Relaxed structures: amorphous Al53Mg47 oxynitride with 9% N

A learned potential made each cell by melting and quenching, and DFT then relaxed it at 0 K.

A cell of the glass, with its volume free (Al25Mg22N5O52), relaxed in r2SCAN+rVV10:
104
Lattice="10.5124 0 0 0 10.5124 0 0 0 10.5124" pbc="T T T"
Al 9.286 3.135 0.077
Al 6.675 5.087 0.135
Al 1.42 6.612 0.267
Al 4.864 6.932 0.321
O 8.593 4.727 0.447
O 10.198 6.903 0.529
O 1.811 8.353 0.693
Mg 9.32 8.712 0.69
N 0.356 2.566 0.754
Al 4.936 2.759 0.779
Al 1.899 3.488 1.028
O 6.49 6.622 1.047
Mg 6.863 0.744 1.223
O 6.235 3.808 1.257
O 1.667 5.247 1.332
Mg 3.753 0.193 1.513
O 7.774 9.518 1.578
O 3.912 6.972 1.83
Mg 9.794 5.563 1.998
O 4.658 1.808 2.287
Al 1.225 8.83 2.336
Mg 0.856 1.479 2.408
Mg 7.097 7.853 2.443
O 10.084 9.332 2.401
O 5.01 9.537 2.424
Mg 3.237 5.302 2.633
O 2.114 10.347 2.611
N 2.328 3.117 2.819
O 7.353 1.034 3.044
Mg 6.673 4.787 3.005
Al 8.709 10.35 3.012
O 8.349 6.458 3.094
Al 4.45 8.038 3.092
O 0.904 7.455 3.404
Al 4.012 2.874 3.555
O 4.804 4.487 3.611
O 9.884 1.149 3.66
O 10.392 4.739 3.749
Mg 9.524 7.846 3.956
Mg 6.056 10.387 3.98
O 5.82 7.619 4.099
Al 1.369 3.945 4.161
O 3.195 8.161 4.32
O 7.784 3.962 4.367
O 8.124 9.291 4.383
Mg 2.743 10.11 4.442
Mg 7.874 2.08 4.555
O 2.49 5.319 4.572
Al 1.944 6.976 4.742
Al 9.081 4.988 4.899
Al 0.122 1.276 5.254
O 3.983 2.473 5.275
O 4.438 10.237 5.281
O 1.137 2.689 5.356
O 1.166 10.361 5.444
Mg 7.138 7.149 5.508
O 9.063 6.691 5.592
O 6.561 1.023 5.677
Mg 4.425 5.073 5.7
Mg 4.73 8.384 5.817
Al 4.881 1.209 6.135
O 9.124 1.462 6.175
O 6.376 5.511 6.313
O 1.174 7.201 6.254
Mg 7.929 10.101 6.313
O 9.609 4.202 6.482
O 3.978 6.837 6.681
Mg 2.416 2.431 6.855
Al 10.067 7.345 6.905
O 6.446 8.408 6.93
N 9.758 9.136 7.134
Al 0.923 9.952 7.145
Al 8.925 2.784 7.289
O 1.105 1.1 7.747
O 4.008 1.351 7.659
O 4.624 4.28 7.743
Al 6.386 4.399 7.66
Mg 2.442 7.159 7.759
O 7.239 2.844 7.896
O 1.94 4.086 7.908
Al 0.255 4.534 7.855
Mg 5.503 6.764 7.937
O 10.209 6.164 8.24
O 1.955 8.973 8.229
O 7.683 0.108 8.412
Al 9.143 9.593 8.745
O 9.856 3.192 8.778
O 7.085 5.472 8.916
Mg 6.54 9.009 8.876
Al 3.425 4.58 9.097
Al 7.008 1.566 9.177
Al 3.832 1.445 9.387
O 2.444 6.167 9.427
O 5.033 8.013 9.483
O 8.297 8.279 9.535
Mg 0.684 1.557 9.557
Mg 8.843 6.351 9.638
Al 1.692 9.499 9.857
O 10.458 10.049 9.899
O 4.818 5.328 10.12
N 5.497 1.295 10.189
O 2.704 0.349 10.26
N 3.313 3.081 10.311
O 8.129 1.833 10.494

A cell of the glass, with its volume free (Al23Mg21N5O48), relaxed in r2SCAN+rVV10:
97
Lattice="10.2768 0 0 0 10.2768 0 0 0 10.2768" pbc="T T T"
O 1.823 3.95 0.126
Al 0.959 5.603 0.058
Al 3.954 0.356 0.264
O 0.533 8.531 0.311
Al 6.829 7.205 0.446
Al 8.943 2.276 0.486
O 4.739 3.746 0.557
N 2.67 6.245 0.639
Al 3.822 7.634 0.696
Al 6.906 0.118 0.916
O 0.324 1.942 1.04
O 7.228 5.669 1.173
O 7.387 8.704 1.199
O 10.143 6.152 1.323
Mg 6.515 3.895 1.506
O 3.86 0.834 1.93
O 8.389 3.244 1.885
Al 0.456 7.799 1.894
Mg 3.829 2.744 2.11
O 4.322 8.306 2.218
O 6.983 0.642 2.541
Mg 8.84 5.283 2.501
O 9.953 9.191 2.748
Mg 0.297 2.894 2.757
Mg 2.219 5.369 2.931
O 5.499 3.152 3.191
O 2.325 3.3 3.169
Mg 7.94 9.103 3.174
O 1.368 7.165 3.323
Mg 3.643 9.9 3.442
O 4.272 5.727 3.507
O 0.019 4.591 3.695
O 8.812 7.023 3.702
Al 4.627 7.435 3.696
Al 6.312 1.619 3.798
O 6.306 7.92 4.223
Al 0.2 10.127 4.162
O 1.98 0.086 4.337
Al 5.36 4.588 4.265
O 0.04 1.713 4.387
Al 0.097 7.292 4.547
Mg 2.102 2.018 4.73
O 6.973 5.155 4.695
O 5.255 0.562 4.77
Al 7.509 6.793 4.84
O 8.534 10.193 4.788
O 3.776 8.403 4.854
O 7.267 2.37 5.03
Al 8.853 1.778 5.405
Al 0.178 4.528 5.412
O 0.208 8.814 5.476
Mg 5.417 8.919 5.849
O 4.831 4.405 5.935
O 0.234 6.216 5.935
Mg 2.216 8.925 5.96
O 1.773 4.213 6.119
O 9.254 3.509 6.252
O 8.188 7.511 6.31
Al 4.975 1.225 6.391
N 3.318 1.995 6.398
Mg 7.172 3.792 6.423
Al 8.561 9.366 6.415
Al 3.341 3.729 6.719
O 8.916 0.945 7.004
O 5.211 7.198 7.012
O 6.921 9.498 7.21
O 4.284 10.022 7.284
Al 5.168 5.489 7.408
Mg 1.779 5.798 7.449
O 5.998 2.161 7.525
Mg 9.673 7.05 7.583
O 2.37 7.62 7.594
O 1.59 10.13 7.568
Al 2.944 0.898 7.798
O 6.857 5.21 7.835
Mg 6.92 7.516 7.82
Al 0.016 0.468 7.945
Mg 9.861 3.589 8.137
O 9.599 9.08 8.11
N 3.75 4.666 8.276
Mg 4.148 8.238 8.274
Mg 7.181 0.838 8.372
O 0.477 1.969 8.68
N 0.105 5.508 8.708
Mg 1.585 8.647 9.035
Mg 4.891 2.675 9.13
O 8.386 3.293 9.432
O 8.008 7.271 9.374
N 3.126 1.576 9.481
Mg 8.234 5.263 9.468
O 5.266 7.315 9.928
Mg 9.004 8.896 10.05
O 3.337 9.052 9.973
O 5.682 0.61 10.05
Al 1.531 2.256 10.068
Al 3.434 4.774 10.102
O 8.304 0.633 10.173

A cell of the glass, with its volume free (Al25Mg22N5O52), relaxed in r2SCAN+rVV10:
104
Lattice="10.6472 0 0 0 10.6472 0 0 0 10.6472" pbc="T T T"
O 3.991 2.084 0.511
Mg 8.73 2.101 0.51
O 9.62 0.361 0.627
Mg 0.935 4.237 0.65
O 1.364 6.085 0.554
Al 5.784 1.908 0.815
O 4.821 5.808 0.928
O 1.875 0.561 1.132
Mg 3.184 6.813 1.099
Mg 0.198 7.542 1.079
O 4.38 9.518 1.173
Mg 8.039 9.285 1.371
O 6.187 3.522 1.475
Al 0.248 10.223 1.705
Al 2.802 2.254 1.94
O 9.757 8.838 2.013
O 6.193 0.723 2.077
Al 2.983 10.118 2.135
O 1.169 3.081 2.213
Al 4.991 4.615 2.222
O 1.651 8.925 2.174
O 8.872 2.688 2.438
O 3.5 3.777 2.553
Al 5.452 9.849 2.555
O 6.856 8.91 2.993
Al 10.519 2.279 3.1
O 3.013 6.692 3.088
O 0.164 0.579 3.202
O 3.264 1.025 3.169
O 0.317 6.557 3.218
Mg 7.153 1.77 3.399
Mg 2.136 4.891 3.433
Al 1.628 7.692 3.451
Al 8.683 3.936 3.732
O 5.443 5.43 3.663
O 4.116 9.299 3.686
O 8.381 5.661 3.916
Mg 4.682 7.147 4.132
Al 9.703 6.747 4.433
O 10.192 3.379 4.468
O 7.185 3.487 4.46
O 8.177 0.567 4.578
Al 7.411 8.549 4.632
Mg 9.894 10.278 4.587
O 5.644 1.138 4.738
Al 3.889 1.299 4.838
Al 6.734 5.406 4.83
O 9.15 8.394 4.877
O 1.652 8.42 5.004
O 6.507 7.176 5.176
Al 3.204 9.209 5.28
O 1.987 5.021 5.366
O 3.933 2.903 5.557
Al 6.895 0.461 5.749
Mg 5.876 2.985 5.83
O 10.114 6.071 5.963
O 4.018 7.808 5.968
N 3.229 0.158 6.099
Mg 0.217 4.277 6.05
O 7.048 9.43 6.191
O 10.263 0.09 6.434
Al 2.813 3.876 6.432
O 6.129 4.817 6.398
Mg 2.371 6.757 6.368
O 1.391 2.888 6.939
Mg 1.376 0.748 7.042
Mg 5.704 8.07 6.982
Mg 9.062 9.152 7.008
O 6.819 1.572 7.11
Mg 9.126 1.352 7.513
O 3.466 5.11 7.572
Al 10.328 6.544 7.641
Al 3.896 0.021 7.827
Al 5.274 5.246 7.867
N 1.292 7.195 7.993
O 8.902 7.497 8.1
O 10.435 4.855 8.238
O 8.451 3.093 8.302
O 5.257 9.705 8.382
O 3.546 1.587 8.591
N 5.891 6.807 8.607
O 2.437 9.964 8.557
O 8.767 10.348 8.579
Al 6.789 2.526 8.678
Mg 0.74 3.098 8.799
O 0.462 1.136 8.948
N 5.468 3.777 9.017
Al 1.82 8.447 9.145
Mg 2.305 5.831 9.225
Al 7.569 7.166 9.238
Al 9.106 4.39 9.292
Mg 6.938 10.315 9.29
Al 3.884 3.01 9.559
Al 10.13 10.461 9.674
O 2.288 3.793 9.836
Mg 2.265 0.735 9.899
Mg 5.007 8.26 9.896
O 8.075 5.608 10.017
O 3.157 7.628 9.976
N 6.961 1.492 10.159
O 0.474 9.069 10.205
O 7.192 8.582 10.352
O 10.027 3.458 10.457
Mg 6.21 5.001 10.51

A cell of the glass, with its volume free (Al23Mg21N5O48), relaxed in r2SCAN+rVV10:
97
Lattice="10.3545 0 0 0 10.3545 0 0 0 10.3545" pbc="T T T"
O 0.488 0.365 0.069
Mg 9.231 7.375 0.279
O 5.313 4.686 0.381
N 7.692 6.112 0.602
O 2.937 6.676 0.623
Al 9.393 9.989 0.637
Al 7.213 1.473 0.692
O 3.045 1.631 0.782
O 10.052 3.606 0.863
O 3.64 9.36 1.102
Mg 4.749 0.658 1.27
Mg 1.77 0.236 1.468
Al 0.52 5.066 1.458
O 8.609 0.92 1.642
O 5.922 2.221 1.613
O 9.633 8.682 1.77
Al 5.864 3.944 1.924
Mg 6.063 7.792 2.072
O 1.991 4.547 2.215
Mg 3.408 5.83 2.26
O 6.477 9.75 2.287
Mg 2.693 2.797 2.405
Al 8.14 5.877 2.362
Mg 9.636 2.496 2.452
O 7.384 4.31 2.698
N 9.91 5.885 2.75
O 1.062 1.611 2.845
Al 3.509 9.032 2.859
O 4.654 4.555 3.024
O 1.807 9.209 3.036
O 4.323 7.513 3.148
Mg 0.373 7.744 3.189
Mg 8.257 9.136 3.157
O 7.464 7.255 3.296
O 4.267 0.176 3.511
Al 6.07 0.264 3.797
Mg 0.733 0.119 4.088
O 9.649 3.405 4.165
O 6.772 1.774 4.387
O 3.229 2.829 4.405
Al 10.087 5.226 4.512
O 9.718 9.188 4.519
Mg 7.692 3.821 4.555
Mg 1.155 2.78 4.689
Al 4.284 4.212 4.739
O 6.626 9.349 4.929
N 0.751 6.872 5.036
Mg 4.436 7.185 5.136
Mg 3.391 1.029 5.15
Mg 7.677 7.335 5.281
O 8.563 5.489 5.483
O 3.413 5.602 5.463
O 1.495 1.069 5.576
N 5.823 4.044 5.753
Al 6.072 2.243 5.938
O 0.998 4.29 5.866
Al 0.073 8.286 5.931
Al 1.775 5.858 6.078
O 6.027 7.001 6.208
O 3.929 8.772 6.237
O 5.006 0.824 6.265
Al 5.61 9.37 6.35
O 8.919 8.056 6.869
Al 6.128 5.415 7.013
O 1.156 9.164 7.041
Mg 0.777 0.717 7.31
Mg 9.27 5.667 7.332
O 6.901 2.114 7.439
Al 2.815 9.034 7.602
O 9.211 0.703 7.667
O 1.048 6.026 7.739
O 6.563 9.483 7.849
Mg 1.176 3.926 7.882
Al 8.48 9.437 7.895
Al 8.443 2.264 8.104
O 9.563 3.662 8.197
Mg 5.415 1.081 8.302
O 7.492 5.507 8.298
O 5.04 5.535 8.43
O 3.444 0.063 8.548
O 1.461 2.086 8.55
O 2.851 7.773 8.807
O 4.332 2.592 8.879
Al 2.951 1.596 9.339
Al 4.222 4.269 9.341
O 2.519 4.585 9.259
Al 1.895 6.259 9.397
Al 6.626 9.152 9.645
Al 6.33 5.953 9.741
N 8.435 9.081 9.7
O 8.125 2.382 9.848
Mg 0.07 2.2 9.958
Mg 8.672 4.446 9.957
O 6.067 0.403 10.116
O 5.568 7.807 10.202
O 0.356 6.12 10.326
Al 3.751 8.03 10.299

A cell of the glass, with its volume free (Al25Mg21N5O51), relaxed in r2SCAN+rVV10:
102
Lattice="10.5478 0 0 0 10.5478 0 0 0 10.5478" pbc="T T T"
Al 7.07 1.148 0.114
O 10.004 7.804 0.24
Mg 8.729 3.69 0.544
O 4.984 2.463 0.603
Al 1.24 4.511 0.551
O 0.863 0.761 0.752
O 5.112 5.475 0.859
Al 3.517 6.407 0.904
O 6.665 9.021 1.082
Mg 2.201 9.981 1.302
O 1.808 6.082 1.511
Mg 6.419 7.119 1.544
Al 5.611 3.914 1.552
Al 0.373 7.351 1.666
O 9.354 2.243 1.836
O 4.299 7.655 1.874
O 6.901 1.137 1.962
Al 0.492 1.945 2.034
O 1.2 3.541 2.036
N 7.357 4.076 2.067
O 3.762 10.362 2.429
Mg 4.93 1.399 2.532
O 1.095 8.815 2.506
Al 7.888 2.459 2.745
Mg 7.149 9.833 2.78
O 4.673 3.315 2.92
Mg 8.303 5.43 3.209
N 10.127 6.628 3.173
Al 4.019 8.778 3.195
O 7.385 7.188 3.302
Mg 0.86 4.955 3.351
O 9.045 9.515 3.435
O 0.908 0.996 3.461
Al 0.201 9.966 3.65
Al 8.932 7.811 3.97
O 5.611 9.055 4.051
Mg 1.127 7.505 4.37
O 5.847 1.055 4.504
O 8.073 2.542 4.525
Al 4.426 3.949 4.482
O 4.688 5.722 4.609
Mg 6.011 7.194 4.65
O 0.021 3.868 4.748
N 3.159 8.106 4.713
Mg 2.116 1.543 4.921
O 2.868 3.351 5.009
O 1.771 5.731 5.05
O 0.802 9.393 5.249
O 8.226 5.337 5.257
Al 5.137 10.243 5.308
Al 6.645 2.197 5.548
Al 8.996 3.777 5.463
Al 3.323 6.455 5.457
O 3.457 0.251 5.591
O 5.683 3.619 5.624
O 9.161 7.854 5.732
Al 1.429 4.01 5.832
Al 2.481 9.351 5.861
O 1.043 2.035 6.457
O 6.623 7.036 6.543
Al 8.396 6.517 6.596
Mg 5.592 5.226 6.704
O 9.081 0.404 6.93
O 5.719 9.812 6.91
O 3.829 6.136 7.113
Al 9.995 1.813 7.245
N 8.94 3.337 7.198
Mg 9.763 9.184 7.192
O 6.616 1.83 7.294
O 2.625 8.972 7.547
O 1.445 4.36 7.55
Al 6.386 8.364 7.714
Mg 4.854 1.136 7.99
Mg 7.535 0.209 8.089
O 9.285 6.269 8.1
Al 7.376 3.235 8.199
Mg 1.851 2.458 8.252
O 4.099 3.05 8.309
O 6.552 4.763 8.277
O 7.965 8.815 8.311
Mg 10.221 4.451 8.37
Mg 3.106 4.803 8.467
Mg 3.525 7.568 8.545
O 0.441 9.907 8.846
O 0.023 2.039 8.935
Al 2.188 9.936 8.962
O 3.008 0.978 9.084
O 5.399 7.833 9.061
O 5.931 0.333 9.548
Mg 6.058 5.985 9.634
O 3.152 6.199 9.783
Al 10.291 0.606 9.916
O 7.576 2.663 9.862
Al 9.29 6.402 9.919
Al 3.735 2.494 9.95
O 2.354 3.563 10.113
O 8.584 0.217 10.205
O 3.031 9.108 10.264
N 10.175 4.882 10.373
Mg 8.19 8.782 10.363
O 7.643 6.663 10.528
Mg 5.06 9.301 10.49
